Relaxed surfaces of Fe11Si5 (Pm-3m)

Miller indices refer to the conventional cell with roughly a = 5.5 Å. A slab's termination, or an adsorbate's site, needn't be the most stable one. Unless it was free, the lattice is the bulk crystal's, which may come from another functional.

A (110) slab (66 Fe and 30 Si atoms, net moment 135.9 μB), relaxed in r2SCAN with the first 48 atoms held:
96
Lattice="5.536 7.8291 0 -5.536 7.8291 0 0 0 23.9487" pbc="T T F"
Si 0 1.911 5.618
Si 0 5.918 5.618
Si 0 9.74 5.618
Si 0 13.747 5.618
Fe -2.768 5.839 5.733
Fe 2.768 5.839 5.733
Fe -2.768 9.819 5.733
Fe 2.768 9.819 5.733
Fe -4.144 7.829 5.771
Fe -1.392 7.829 5.771
Fe 1.392 7.829 5.771
Fe 4.144 7.829 5.771
Fe -1.272 3.915 5.896
Fe 1.272 3.915 5.896
Fe -1.272 11.744 5.896
Fe 1.272 11.744 5.896
Fe -1.362 1.988 7.7
Fe 1.362 1.988 7.7
Fe -1.362 5.841 7.7
Fe 1.362 5.841 7.7
Fe -1.362 9.817 7.7
Fe 1.362 9.817 7.7
Fe -1.362 13.67 7.7
Fe 1.362 13.67 7.7
Fe 0 0 7.795
Si -2.768 3.915 7.828
Si 2.768 3.915 7.828
Si -2.768 7.829 7.831
Fe 0 7.829 7.795
Si 2.768 7.829 7.831
Si 0 3.915 7.926
Si 0 11.744 7.926
Fe -1.368 3.915 9.735
Fe 1.368 3.915 9.735
Fe -1.368 11.744 9.735
Fe 1.368 11.744 9.735
Si 0 1.957 9.757
Fe -2.768 5.872 9.757
Si 0 5.872 9.757
Fe 2.768 5.872 9.757
Fe -4.168 7.829 9.779
Fe -1.368 7.829 9.779
Fe 1.368 7.829 9.779
Fe 4.168 7.829 9.779
Fe -2.768 9.786 9.757
Si 0 9.786 9.757
Fe 2.768 9.786 9.757
Si 0 13.701 9.757
Fe -1.368 1.946 11.743
Fe -4.148 5.889 11.728
Fe 4.156 5.881 11.741
Si -5.53 7.825 11.704
Si -2.797 7.844 11.722
Si 2.784 7.839 11.739
Si 0.023 7.884 11.698
Fe -4.162 9.768 11.725
Fe -1.383 9.772 11.747
Fe 1.391 9.766 11.739
Si -2.762 11.742 11.742
Si 2.772 11.735 11.742
Fe -0.006 3.927 11.753
Fe -1.357 5.925 11.762
Fe 1.365 5.923 11.754
Fe -0.006 11.741 11.751
Fe -1.369 7.812 13.65
Si 0.038 1.955 13.662
Fe 1.352 3.919 13.729
Fe -2.787 5.85 13.74
Si 0.034 5.867 13.742
Fe 2.785 5.865 13.742
Fe -4.17 7.822 13.731
Fe 1.383 7.82 13.748
Fe 4.205 7.829 13.681
Fe -2.782 9.789 13.732
Si 0.025 9.764 13.679
Fe 2.777 9.785 13.741
Fe 1.333 11.726 13.737
Si 0.032 13.701 13.655
Fe -1.318 3.912 13.878
Fe -1.309 11.729 13.89
Fe -0.115 7.799 15.627
Fe 5.492 7.823 15.648
Fe -1.318 2.097 15.747
Si 2.632 3.92 15.705
Si -2.693 7.818 15.7
Si 2.948 7.82 15.708
Fe -1.39 9.907 15.739
Si 2.621 11.703 15.699
Fe -1.309 13.54 15.746
Fe -1.416 5.715 15.762
Fe -4.165 5.892 15.774
Fe 1.435 5.966 15.792
Fe -4.156 9.743 15.773
Fe 1.405 9.66 15.772
Si 0.198 3.959 15.933
Si 0.192 11.677 15.977

A (110) slab (33 Fe and 15 Si atoms, net moment 52.4 μB), relaxed in RPBE with the first 24 atoms held:
48
Lattice="5.6085 0 0 0 7.9316 0 0 0 24.0778" pbc="T T F"
Si 0 3.966 5.717
Fe 0 0 5.799
Si 2.804 0 5.821
Fe 1.407 2.023 5.776
Fe 4.201 2.023 5.776
Fe 1.407 5.908 5.776
Fe 4.201 5.908 5.776
Si 2.804 3.966 5.865
Fe 1.377 0 7.809
Fe 4.232 0 7.809
Si 0 1.989 7.798
Fe 2.804 1.984 7.772
Fe 1.372 3.966 7.793
Fe 4.237 3.966 7.793
Si 0 5.943 7.798
Fe 2.804 5.948 7.772
Si 0 0 9.786
Si 2.804 0 9.786
Fe 1.386 1.96 9.786
Fe 4.223 1.96 9.786
Fe 0 3.966 9.786
Si 2.804 3.966 9.786
Fe 1.386 5.972 9.786
Fe 4.223 5.972 9.786
Fe 1.385 0 11.742
Fe 4.224 0 11.742
Si 0 1.975 11.771
Fe 2.804 1.979 11.787
Fe 1.39 3.966 11.782
Fe 4.218 3.966 11.782
Si 0 5.957 11.771
Fe 2.804 5.952 11.787
Si 2.804 0 13.726
Si 0 3.966 13.653
Fe 0 0 13.766
Fe 1.395 2.009 13.794
Fe 4.214 2.009 13.794
Si 2.804 3.966 13.751
Fe 1.395 5.922 13.794
Fe 4.214 5.922 13.794
Fe 1.275 3.966 15.643
Fe 4.334 3.966 15.643
Fe 1.398 0 15.752
Fe 4.21 0 15.752
Fe 2.804 2.021 15.819
Fe 2.804 5.911 15.819
Si 0 1.932 15.85
Si 0 5.999 15.85

A (110) slab with H added as an adsorbate (66 Fe, 1 H and 30 Si atoms, net moment 103.9 μB), relaxed in RPBE with the first 48 atoms held:
97
Lattice="5.6085 7.9316 0 -5.6085 7.9316 0 0 0 24.0778" pbc="T T F"
Si 0 3.966 5.717
Si 0 11.897 5.717
Fe 0 0 5.799
Fe -1.407 2.023 5.776
Fe 1.407 2.023 5.776
Fe -1.407 5.908 5.776
Fe 1.407 5.908 5.776
Si -2.804 7.932 5.821
Fe 0 7.932 5.799
Si 2.804 7.932 5.821
Fe -1.407 9.955 5.776
Fe 1.407 9.955 5.776
Fe -1.407 13.84 5.776
Fe 1.407 13.84 5.776
Si -2.804 3.966 5.865
Si 2.804 3.966 5.865
Si 0 1.989 7.798
Fe -1.372 3.966 7.793
Fe 1.372 3.966 7.793
Fe -2.804 5.948 7.772
Si 0 5.943 7.798
Fe 2.804 5.948 7.772
Fe -4.232 7.932 7.809
Fe -1.377 7.932 7.809
Fe 1.377 7.932 7.809
Fe 4.232 7.932 7.809
Fe -2.804 9.916 7.772
Si 0 9.92 7.798
Fe 2.804 9.916 7.772
Fe -1.372 11.897 7.793
Fe 1.372 11.897 7.793
Si 0 13.875 7.798
Si 0 0 9.786
Fe -1.386 1.96 9.786
Fe 1.386 1.96 9.786
Si -2.804 3.966 9.786
Fe 0 3.966 9.786
Si 2.804 3.966 9.786
Fe -4.223 5.972 9.786
Fe -1.386 5.972 9.786
Fe 1.386 5.972 9.786
Fe 4.223 5.972 9.786
Si -2.804 7.932 9.786
Si 0 7.932 9.786
Si 2.804 7.932 9.786
Fe -1.386 9.891 9.786
Fe 1.386 9.891 9.786
Fe 0 11.897 9.786
Fe -4.222 7.931 11.741
Fe -1.386 7.931 11.741
Fe 1.384 7.93 11.748
Fe 4.224 7.93 11.748
Si 0 1.973 11.769
Fe -1.391 3.964 11.777
Fe 1.392 3.965 11.782
Fe -2.804 5.951 11.783
Si 0 5.956 11.768
Fe 2.804 5.951 11.788
Fe -2.804 9.91 11.785
Si 0 9.905 11.769
Fe 2.804 9.909 11.786
Fe -1.392 11.896 11.782
Fe 1.391 11.895 11.777
Si 0 13.887 11.768
Si -0.005 3.962 13.65
Si -2.804 7.934 13.73
Si 2.804 7.927 13.73
Si 0.005 11.894 13.65
Si 2.804 11.895 13.745
Fe -1.396 2.003 13.789
Fe 1.395 2.01 13.787
Si 2.804 3.965 13.756
Fe -1.397 5.919 13.781
Fe 1.39 5.921 13.792
Fe -5.595 7.929 13.776
Fe -0.013 7.929 13.776
Fe -1.395 9.942 13.787
Fe 1.396 9.934 13.789
Fe -1.39 13.853 13.792
Fe 1.397 13.85 13.781
Fe -1.295 3.954 15.635
Fe 1.26 3.982 15.642
Fe -1.26 11.914 15.642
Fe 1.295 11.885 15.635
Si 0.001 1.938 15.84
Fe -2.804 5.926 15.827
Fe 2.804 5.918 15.821
Si -0.025 6 15.842
Fe -4.219 7.946 15.778
Fe -1.389 7.946 15.778
Fe 1.389 7.927 15.753
Fe 4.22 7.927 15.753
Si -0.001 9.869 15.84
Fe 2.804 9.932 15.824
Fe -2.804 9.985 15.82
Si 0.025 13.932 15.842
H -2.804 7.551 16.77

A (110) slab with H added as an adsorbate (66 Fe, 1 H and 30 Si atoms, net moment 104 μB), relaxed in RPBE with the first 48 atoms held:
97
Lattice="5.6085 7.9316 0 -5.6085 7.9316 0 0 0 24.0778" pbc="T T F"
Si 0 3.966 5.717
Si 0 11.897 5.717
Fe 0 0 5.799
Fe -1.407 2.023 5.776
Fe 1.407 2.023 5.776
Fe -1.407 5.908 5.776
Fe 1.407 5.908 5.776
Si -2.804 7.932 5.821
Fe 0 7.932 5.799
Si 2.804 7.932 5.821
Fe -1.407 9.955 5.776
Fe 1.407 9.955 5.776
Fe -1.407 13.84 5.776
Fe 1.407 13.84 5.776
Si -2.804 3.966 5.865
Si 2.804 3.966 5.865
Si 0 1.989 7.798
Fe -1.372 3.966 7.793
Fe 1.372 3.966 7.793
Fe -2.804 5.948 7.772
Si 0 5.943 7.798
Fe 2.804 5.948 7.772
Fe -4.232 7.932 7.809
Fe -1.377 7.932 7.809
Fe 1.377 7.932 7.809
Fe 4.232 7.932 7.809
Fe -2.804 9.916 7.772
Si 0 9.92 7.798
Fe 2.804 9.916 7.772
Fe -1.372 11.897 7.793
Fe 1.372 11.897 7.793
Si 0 13.875 7.798
Si 0 0 9.786
Fe -1.386 1.96 9.786
Fe 1.386 1.96 9.786
Si -2.804 3.966 9.786
Fe 0 3.966 9.786
Si 2.804 3.966 9.786
Fe -4.223 5.972 9.786
Fe -1.386 5.972 9.786
Fe 1.386 5.972 9.786
Fe 4.223 5.972 9.786
Si -2.804 7.932 9.786
Si 0 7.932 9.786
Si 2.804 7.932 9.786
Fe -1.386 9.891 9.786
Fe 1.386 9.891 9.786
Fe 0 11.897 9.786
Fe -4.22 7.93 11.741
Fe -1.388 7.93 11.741
Fe 1.388 7.933 11.741
Fe 4.22 7.933 11.741
Si 0.002 1.974 11.77
Fe -1.386 3.966 11.788
Fe 1.392 3.966 11.775
Fe -2.804 5.948 11.789
Si 0.002 5.958 11.77
Fe 2.804 5.954 11.782
Fe -2.804 9.909 11.782
Si -0.002 9.906 11.77
Fe 2.804 9.915 11.789
Fe -1.392 11.897 11.775
Fe 1.387 11.897 11.788
Si -0.002 13.889 11.77
Si 0.029 3.966 13.663
Si 2.804 3.966 13.736
Si -2.804 7.924 13.731
Si 2.804 7.939 13.731
Si -0.029 11.897 13.663
Fe 0 0 13.766
Fe -1.388 2.013 13.79
Fe 1.405 1.999 13.782
Si -2.804 3.966 13.765
Fe -1.388 5.918 13.79
Fe 1.405 5.932 13.782
Fe 0 7.932 13.766
Fe -1.405 9.931 13.781
Fe 1.389 9.945 13.79
Fe 1.389 13.85 13.79
Fe -1.405 13.864 13.781
Fe -1.228 3.966 15.636
Fe 1.228 11.897 15.636
Fe 1.313 3.966 15.673
Fe -1.312 11.897 15.673
Si 0.035 1.933 15.835
Fe -2.804 5.884 15.814
Fe 2.804 5.929 15.848
Si 0.035 5.999 15.835
Fe -4.207 7.907 15.754
Fe -1.401 7.907 15.754
Fe 1.401 7.956 15.754
Fe 4.208 7.956 15.754
Fe -2.804 9.934 15.848
Si -0.035 9.865 15.835
Fe 2.804 9.979 15.814
Si -0.035 13.93 15.835
H 2.805 3.966 16.646

A (110) slab with S added as an adsorbate (66 Fe, 1 S and 30 Si atoms, net moment 100.4 μB), relaxed in RPBE with the first 48 atoms held:
97
Lattice="5.6085 7.9316 0 -5.6085 7.9316 0 0 0 24.0778" pbc="T T F"
Si 0 3.966 5.717
Si 0 11.897 5.717
Fe 0 0 5.799
Fe -1.407 2.023 5.776
Fe 1.407 2.023 5.776
Fe -1.407 5.908 5.776
Fe 1.407 5.908 5.776
Si -2.804 7.932 5.821
Fe 0 7.932 5.799
Si 2.804 7.932 5.821
Fe -1.407 9.955 5.776
Fe 1.407 9.955 5.776
Fe -1.407 13.84 5.776
Fe 1.407 13.84 5.776
Si -2.804 3.966 5.865
Si 2.804 3.966 5.865
Si 0 1.989 7.798
Fe -1.372 3.966 7.793
Fe 1.372 3.966 7.793
Fe -2.804 5.948 7.772
Si 0 5.943 7.798
Fe 2.804 5.948 7.772
Fe -4.232 7.932 7.809
Fe -1.377 7.932 7.809
Fe 1.377 7.932 7.809
Fe 4.232 7.932 7.809
Fe -2.804 9.916 7.772
Si 0 9.92 7.798
Fe 2.804 9.916 7.772
Fe -1.372 11.897 7.793
Fe 1.372 11.897 7.793
Si 0 13.875 7.798
Si 0 0 9.786
Fe -1.386 1.96 9.786
Fe 1.386 1.96 9.786
Si -2.804 3.966 9.786
Fe 0 3.966 9.786
Si 2.804 3.966 9.786
Fe -4.223 5.972 9.786
Fe -1.386 5.972 9.786
Fe 1.386 5.972 9.786
Fe 4.223 5.972 9.786
Si -2.804 7.932 9.786
Si 0 7.932 9.786
Si 2.804 7.932 9.786
Fe -1.386 9.891 9.786
Fe 1.386 9.891 9.786
Fe 0 11.897 9.786
Fe -4.22 7.931 11.741
Fe -1.388 7.934 11.742
Fe 1.389 7.932 11.741
Fe 4.221 7.929 11.742
Si 0.003 1.973 11.771
Fe -1.387 3.966 11.777
Fe 1.39 3.966 11.779
Fe 2.802 5.948 11.791
Fe -2.803 5.953 11.778
Si 0.003 5.959 11.771
Fe -2.806 9.915 11.791
Si -0.004 9.908 11.771
Fe 2.805 9.91 11.778
Fe -1.392 11.897 11.782
Fe 1.389 11.897 11.777
Si -0.004 13.887 11.771
Si -2.795 3.966 13.736
Si 0.002 3.966 13.653
Si -2.806 7.948 13.739
Si 2.803 7.915 13.739
Si 0.006 11.897 13.663
Fe -1.4 1.998 13.772
Fe 1.398 2.009 13.798
Si 2.793 3.966 13.752
Fe -1.4 5.933 13.772
Fe 1.398 5.922 13.798
Fe 0.001 7.937 13.771
Fe -1.404 9.949 13.799
Fe 1.404 9.937 13.768
Fe -1.404 13.846 13.799
Fe 1.404 13.858 13.768
Fe 0.001 15.857 13.771
Fe -1.275 3.966 15.636
Fe 1.313 11.897 15.65
Fe 1.242 3.966 15.683
Fe -1.321 11.897 15.666
Si -0.011 1.924 15.81
Fe -2.805 5.908 15.795
Si -0.011 6.008 15.81
Fe -4.212 7.925 15.769
Fe -1.402 7.949 15.765
Fe 1.396 7.938 15.769
Fe 4.207 7.914 15.765
Si -0.006 9.889 15.796
Fe 2.804 9.955 15.795
Si -0.006 13.906 15.796
Fe 2.781 5.934 15.88
Fe -2.828 9.93 15.88
S -2.798 11.897 17.294

A (110) slab with S added as an adsorbate (66 Fe, 1 S and 30 Si atoms, net moment 103.2 μB), relaxed in RPBE with the first 48 atoms held:
97
Lattice="5.6085 7.9316 0 -5.6085 7.9316 0 0 0 24.0778" pbc="T T F"
Si 0 3.966 5.717
Si 0 11.897 5.717
Fe 0 0 5.799
Fe -1.407 2.023 5.776
Fe 1.407 2.023 5.776
Fe -1.407 5.908 5.776
Fe 1.407 5.908 5.776
Si -2.804 7.932 5.821
Fe 0 7.932 5.799
Si 2.804 7.932 5.821
Fe -1.407 9.955 5.776
Fe 1.407 9.955 5.776
Fe -1.407 13.84 5.776
Fe 1.407 13.84 5.776
Si -2.804 3.966 5.865
Si 2.804 3.966 5.865
Si 0 1.989 7.798
Fe -1.372 3.966 7.793
Fe 1.372 3.966 7.793
Fe -2.804 5.948 7.772
Si 0 5.943 7.798
Fe 2.804 5.948 7.772
Fe -4.232 7.932 7.809
Fe -1.377 7.932 7.809
Fe 1.377 7.932 7.809
Fe 4.232 7.932 7.809
Fe -2.804 9.916 7.772
Si 0 9.92 7.798
Fe 2.804 9.916 7.772
Fe -1.372 11.897 7.793
Fe 1.372 11.897 7.793
Si 0 13.875 7.798
Si 0 0 9.786
Fe -1.386 1.96 9.786
Fe 1.386 1.96 9.786
Si -2.804 3.966 9.786
Fe 0 3.966 9.786
Si 2.804 3.966 9.786
Fe -4.223 5.972 9.786
Fe -1.386 5.972 9.786
Fe 1.386 5.972 9.786
Fe 4.223 5.972 9.786
Si -2.804 7.932 9.786
Si 0 7.932 9.786
Si 2.804 7.932 9.786
Fe -1.386 9.891 9.786
Fe 1.386 9.891 9.786
Fe 0 11.897 9.786
Fe -4.225 7.926 11.739
Fe -1.383 7.926 11.739
Si -0.005 1.969 11.768
Fe -1.39 3.961 11.778
Fe 1.389 3.959 11.78
Fe -2.804 5.945 11.772
Fe 2.804 5.946 11.794
Si 0.006 5.95 11.77
Fe 1.39 7.925 11.753
Fe 4.218 7.925 11.753
Fe -2.804 9.907 11.774
Si 0.005 9.901 11.768
Fe 2.804 9.904 11.792
Fe -1.389 11.891 11.78
Fe 1.39 11.892 11.778
Si -0.006 13.882 11.77
Si -0.004 3.955 13.662
Si -2.804 7.922 13.701
Si 0.004 11.887 13.662
Fe -1.398 1.99 13.794
Fe 1.398 2.003 13.766
Si 2.804 3.967 13.751
Fe -1.401 5.908 13.766
Fe 1.398 5.917 13.799
Fe -0.004 7.92 13.77
Si 2.804 7.92 13.781
Fe -1.398 9.935 13.766
Fe 1.398 9.921 13.794
Si 2.804 11.872 13.75
Fe -1.398 13.848 13.799
Fe 1.401 13.839 13.766
Fe 0.004 15.851 13.77
Fe -1.3 3.908 15.644
Fe 1.294 3.991 15.648
Fe 1.3 11.84 15.644
Fe -1.294 11.923 15.648
Fe -4.16 7.919 15.738
Fe -1.449 7.919 15.738
Si 0.05 1.936 15.813
Fe -2.804 5.869 15.785
Si -0.061 5.964 15.816
Fe 1.271 7.915 15.814
Fe 4.338 7.915 15.814
Si -0.05 9.867 15.813
Fe -2.804 9.962 15.784
Si 0.061 13.896 15.816
Fe 2.804 5.958 15.884
Fe 2.804 9.865 15.884
S 2.804 7.917 17.435

A (110) slab with H added as an adsorbate (66 Fe, 1 H and 30 Si atoms, net moment 136.5 μB), relaxed in r2SCAN with the first 48 atoms held:
97
Lattice="5.536 7.8291 0 -5.536 7.8291 0 0 0 23.9487" pbc="T T F"
Si 0 3.915 5.574
Si 0 11.744 5.574
Fe -1.38 1.985 5.697
Fe 1.38 1.985 5.697
Fe -1.38 5.844 5.697
Fe 1.38 5.844 5.697
Fe -1.38 9.814 5.697
Fe 1.38 9.814 5.697
Fe -1.38 13.674 5.697
Fe 1.38 13.674 5.697
Fe 0 0 5.842
Si -2.768 3.915 5.814
Si 2.768 3.915 5.814
Si -2.768 7.829 5.784
Fe 0 7.829 5.842
Si 2.768 7.829 5.784
Fe -1.322 3.915 7.696
Fe 1.322 3.915 7.696
Fe -2.768 5.861 7.73
Fe 2.768 5.861 7.73
Fe -2.768 9.797 7.73
Fe 2.768 9.797 7.73
Fe -1.322 11.744 7.696
Fe 1.322 11.744 7.696
Si 0 1.954 7.779
Si 0 5.876 7.779
Fe -4.172 7.829 7.769
Fe -1.364 7.829 7.769
Fe 1.364 7.829 7.769
Fe 4.172 7.829 7.769
Si 0 9.783 7.779
Si 0 13.705 7.779
Si 0 0 9.735
Fe -1.368 1.935 9.735
Fe 1.368 1.935 9.735
Si -2.768 3.915 9.735
Fe 0 3.915 9.735
Si 2.768 3.915 9.735
Fe -4.168 5.894 9.735
Fe -1.368 5.894 9.735
Fe 1.368 5.894 9.735
Fe 4.168 5.894 9.735
Si -2.768 7.829 9.735
Si 0 7.829 9.735
Si 2.768 7.829 9.735
Fe -1.368 9.764 9.735
Fe 1.368 9.764 9.735
Fe 0 11.744 9.735
Si 0.009 1.969 11.708
Fe -1.377 3.913 11.688
Fe 1.384 3.915 11.718
Si -0.008 5.838 11.714
Fe -2.768 5.891 11.738
Fe -4.19 7.817 11.728
Fe -1.346 7.817 11.728
Fe 1.337 7.812 11.749
Fe 4.199 7.812 11.749
Fe -2.768 9.771 11.722
Si -0.009 9.798 11.708
Fe 2.768 9.751 11.708
Fe -1.384 11.745 11.718
Fe 1.377 11.742 11.688
Si 0.008 13.668 11.714
Fe 2.768 5.887 11.755
Si -0.022 3.857 13.514
Si 0.022 11.686 13.514
Si 2.768 11.692 13.527
Si 2.768 3.939 13.643
Fe -1.377 1.985 13.726
Si -2.768 7.903 13.724
Fe 1.377 9.814 13.726
Fe 0.031 0.051 13.778
Fe 1.385 2.027 13.757
Fe -1.394 5.836 13.819
Fe 1.334 5.868 13.822
Fe -0.031 7.88 13.778
Si 2.768 7.879 13.796
Fe -1.385 9.856 13.757
Fe -1.334 13.697 13.822
Fe 1.394 13.665 13.819
Fe -1.416 4.091 15.529
Fe 1.155 4.175 15.539
Fe 1.416 11.92 15.529
Fe -1.155 12.004 15.539
Fe 2.768 9.867 15.698
Fe -2.768 10.104 15.718
Si -0.058 2.114 15.768
Fe 2.768 6.012 15.805
Fe -2.768 6.156 15.849
Fe 1.34 7.942 15.819
Fe 4.196 7.942 15.819
Fe -4.138 8.098 15.848
Fe -1.398 8.098 15.848
Si 0.058 9.943 15.768
Si -0.133 6.117 15.915
Si 0.133 13.946 15.915
H -2.768 7.648 16.864

A (110) slab with H added as an adsorbate (66 Fe, 1 H and 30 Si atoms, net moment 137.4 μB), relaxed in r2SCAN with the first 48 atoms held:
97
Lattice="5.536 7.8291 0 -5.536 7.8291 0 0 0 23.9487" pbc="T T F"
Si 0 3.915 5.574
Si 0 11.744 5.574
Fe -1.38 1.985 5.697
Fe 1.38 1.985 5.697
Fe -1.38 5.844 5.697
Fe 1.38 5.844 5.697
Fe -1.38 9.814 5.697
Fe 1.38 9.814 5.697
Fe -1.38 13.674 5.697
Fe 1.38 13.674 5.697
Fe 0 0 5.842
Si -2.768 3.915 5.814
Si 2.768 3.915 5.814
Si -2.768 7.829 5.784
Fe 0 7.829 5.842
Si 2.768 7.829 5.784
Fe -1.322 3.915 7.696
Fe 1.322 3.915 7.696
Fe -2.768 5.861 7.73
Fe 2.768 5.861 7.73
Fe -2.768 9.797 7.73
Fe 2.768 9.797 7.73
Fe -1.322 11.744 7.696
Fe 1.322 11.744 7.696
Si 0 1.954 7.779
Si 0 5.876 7.779
Fe -4.172 7.829 7.769
Fe -1.364 7.829 7.769
Fe 1.364 7.829 7.769
Fe 4.172 7.829 7.769
Si 0 9.783 7.779
Si 0 13.705 7.779
Si 0 0 9.735
Fe -1.368 1.935 9.735
Fe 1.368 1.935 9.735
Si -2.768 3.915 9.735
Fe 0 3.915 9.735
Si 2.768 3.915 9.735
Fe -4.168 5.894 9.735
Fe -1.368 5.894 9.735
Fe 1.368 5.894 9.735
Fe 4.168 5.894 9.735
Si -2.768 7.829 9.735
Si 0 7.829 9.735
Si 2.768 7.829 9.735
Fe -1.368 9.764 9.735
Fe 1.368 9.764 9.735
Fe 0 11.744 9.735
Si 0.002 1.978 11.715
Fe -1.383 3.915 11.702
Fe 1.384 3.915 11.699
Fe -2.768 5.892 11.734
Si 0.002 5.851 11.715
Fe 2.768 5.891 11.741
Fe -4.188 7.83 11.728
Fe -1.348 7.83 11.728
Fe 1.348 7.828 11.728
Fe 4.188 7.828 11.728
Fe -2.768 9.768 11.741
Si -0.002 9.807 11.714
Fe 2.768 9.767 11.734
Fe -1.385 11.744 11.698
Fe 1.383 11.744 11.702
Si -0.002 13.68 11.714
Si 0.013 3.915 13.508
Si -0.013 11.744 13.506
Si -2.768 3.915 13.591
Si 2.767 3.915 13.59
Fe 0 0.001 13.742
Fe 0 7.828 13.742
Si 2.769 7.804 13.739
Si -2.767 7.854 13.739
Fe -1.368 1.995 13.78
Fe 1.36 2.005 13.797
Fe -1.368 5.834 13.78
Fe 1.36 5.824 13.797
Fe -1.359 9.835 13.796
Fe 1.367 9.824 13.779
Fe -1.359 13.652 13.796
Fe 1.367 13.664 13.779
Fe -1.31 3.915 15.536
Fe 1.307 11.744 15.533
Fe 1.27 3.915 15.619
Fe -1.269 11.744 15.614
Fe -2.769 5.883 15.748
Fe 2.767 9.775 15.748
Fe 2.769 5.817 15.794
Fe 1.386 7.802 15.783
Fe 4.149 7.804 15.784
Fe -4.15 7.856 15.783
Fe -1.387 7.854 15.784
Fe -2.767 9.841 15.794
Si -0.038 1.913 15.862
Si -0.038 5.916 15.862
Si 0.038 9.74 15.863
Si 0.038 13.747 15.863
H 2.768 3.915 16.609

A (110) slab with H added as an adsorbate (66 Fe, 1 H and 30 Si atoms, net moment 135.5 μB), relaxed in r2SCAN with the first 48 atoms held:
97
Lattice="5.536 7.8291 0 -5.536 7.8291 0 0 0 23.9487" pbc="T T F"
Si 0 1.911 5.618
Si 0 5.918 5.618
Si 0 9.74 5.618
Si 0 13.747 5.618
Fe -2.768 5.839 5.733
Fe 2.768 5.839 5.733
Fe -2.768 9.819 5.733
Fe 2.768 9.819 5.733
Fe -4.144 7.829 5.771
Fe -1.392 7.829 5.771
Fe 1.392 7.829 5.771
Fe 4.144 7.829 5.771
Fe -1.272 3.915 5.896
Fe 1.272 3.915 5.896
Fe -1.272 11.744 5.896
Fe 1.272 11.744 5.896
Fe -1.362 1.988 7.7
Fe 1.362 1.988 7.7
Fe -1.362 5.841 7.7
Fe 1.362 5.841 7.7
Fe -1.362 9.817 7.7
Fe 1.362 9.817 7.7
Fe -1.362 13.67 7.7
Fe 1.362 13.67 7.7
Fe 0 0 7.795
Si -2.768 3.915 7.828
Si 2.768 3.915 7.828
Si -2.768 7.829 7.831
Fe 0 7.829 7.795
Si 2.768 7.829 7.831
Si 0 3.915 7.926
Si 0 11.744 7.926
Fe -1.368 3.915 9.735
Fe 1.368 3.915 9.735
Fe -1.368 11.744 9.735
Fe 1.368 11.744 9.735
Si 0 1.957 9.757
Fe -2.768 5.872 9.757
Si 0 5.872 9.757
Fe 2.768 5.872 9.757
Fe -4.168 7.829 9.779
Fe -1.368 7.829 9.779
Fe 1.368 7.829 9.779
Fe 4.168 7.829 9.779
Fe -2.768 9.786 9.757
Si 0 9.786 9.757
Fe 2.768 9.786 9.757
Si 0 13.701 9.757
Fe -1.368 1.952 11.74
Si -2.763 3.911 11.739
Si 2.768 3.93 11.74
Fe -4.156 5.878 11.71
Fe -1.371 5.909 11.747
Si -5.528 7.826 11.7
Si -2.805 7.821 11.707
Si 0.021 7.832 11.694
Si 2.794 7.832 11.743
Fe -4.152 9.776 11.725
Fe -1.374 13.709 11.735
Fe -0.003 3.931 11.751
Fe 1.379 5.92 11.751
Fe 1.381 9.748 11.768
Fe -1.385 9.753 11.77
Fe -0.007 11.727 11.755
Si 0.037 1.966 13.648
Fe -1.396 7.848 13.637
Si 0.044 13.713 13.633
Fe 1.34 3.948 13.741
Fe -2.781 5.86 13.717
Si 0.011 5.903 13.715
Fe 2.785 5.889 13.737
Fe -4.17 7.836 13.711
Fe 4.231 7.831 13.676
Si 0.016 9.787 13.742
Fe 1.344 11.73 13.741
Fe 1.384 7.849 13.75
Fe -2.806 9.821 13.754
Fe 2.81 9.796 13.765
Fe -1.312 3.928 13.866
Fe -1.32 11.751 13.888
Fe -0.17 7.881 15.615
Fe 0.017 0.024 15.664
Si 2.619 4.031 15.716
Fe -4.157 5.878 15.74
Si 3.003 7.85 15.683
Si -2.767 7.885 15.693
Si 2.658 11.707 15.693
Fe -1.26 13.568 15.73
Fe 1.359 2.039 15.85
Fe -1.273 2.13 15.807
Fe -1.466 5.801 15.758
Fe 1.419 6.084 15.772
Fe 1.434 9.662 15.79
Fe -1.457 9.981 15.77
Si 0.177 4.099 15.874
Si 0.207 11.664 15.986
H 0.037 1.377 16.786
